Relaxed crystal structures

LaAuSi (P-6m2), relaxed in r2SCAN+rVV10:
{"group": "P-6m2", "cell": {"a": 4.326, "c": 4.289}, "sites": [["La", "1a", 0, 0, 0], ["Au", "1d", "1/3", "2/3", 0.5], ["Si", "1f", "2/3", "1/3", 0.5]]}

ThAuSn (P63mc), relaxed in r2SCAN+rVV10:
{"group": "P6_3mc", "cell": {"a": 4.834, "c": 7.354}, "sites": [["Th", "2a", 0, 0, 0.25], ["Au", "2b", "1/3", "2/3", 0.56], ["Sn", "2b", "1/3", "2/3", 0.9932]]}

LaThAu (Pnma), relaxed in r2SCAN+rVV10:
{"group": "Pnma", "cell": {"a": 8.442, "b": 4.601, "c": 9.028}, "sites": [["La", "4c", 0.0269, 0.25, 0.6658], ["Th", "4c", 0.1408, 0.25, 0.0596], ["Au", "4c", 0.7566, 0.25, 0.1341]]}

LaThAu (Pnma), no spin, relaxed in r2SCAN+rVV10:
{"group": "Pnma", "cell": {"a": 7.054, "b": 4.963, "c": 9.985}, "sites": [["Th", "4c", 0.0405, 0.25, 0.6642], ["La", "4c", 0.1216, 0.25, 0.0836], ["Au", "4c", 0.6925, 0.25, 0.1157]]}

AuThTe (P4/nmm), relaxed in r2SCAN+rVV10:
{"group": "P4/nmm", "origin": 2, "cell": {"a": 4.333, "c": 8.71}, "sites": [["Au", "2a", 0.75, 0.25, 0], ["Th", "2c", 0.25, 0.25, 0.2466], ["Te", "2c", 0.25, 0.25, 0.631]]}

ThAuAs (P4/nmm), relaxed in r2SCAN+rVV10:
{"group": "P4/nmm", "origin": 2, "cell": {"a": 4.206, "c": 8.205}, "sites": [["Au", "2a", 0.75, 0.25, 0], ["Th", "2c", 0.25, 0.25, 0.2889], ["As", "2c", 0.25, 0.25, 0.6523]]}

YAu (Cmcm), no spin, relaxed in r2SCAN+rVV10:
{"group": "Cmcm", "cell": {"a": 3.716, "b": 10.928, "c": 4.62}, "sites": [["Y", "4c", 0, 0.1386, 0.25], ["Au", "4c", 0, 0.4128, 0.25]]}

LaAu2 (Imma), no spin, relaxed in r2SCAN+rVV10:
{"group": "Imma", "cell": {"a": 4.72, "b": 7.258, "c": 8.245}, "sites": [["La", "4e", 0, 0.25, 0.5286], ["Au", "8h", 0, 0.0307, 0.1649]]}

ThAuAs (Pnma), relaxed in r2SCAN+rVV10:
{"group": "Pnma", "cell": {"a": 6.997, "b": 3.906, "c": 10.006}, "sites": [["Th", "4c", 0.0598, 0.25, 0.6957], ["Au", "4c", 0.1295, 0.25, 0.0865], ["As", "4c", 0.7317, 0.25, 0.0917]]}

ThAuAl (P-62m), relaxed in r2SCAN+rVV10:
{"group": "P-62m", "cell": {"a": 7.271, "c": 4.407}, "sites": [["Th", "3f", 0.5824, 0, 0], ["Al", "3g", 0.2362, 0, 0.5], ["Au", "1a", 0, 0, 0], ["Au", "2d", "1/3", "2/3", 0.5]]}

ThAuGe (P63/mmc), relaxed in r2SCAN+rVV10:
{"group": "P6_3/mmc", "cell": {"a": 4.35, "c": 8.312}, "sites": [["Th", "2a", 0, 0, 0], ["Au", "2c", "1/3", "2/3", 0.25], ["Ge", "2d", "1/3", "2/3", 0.75]]}
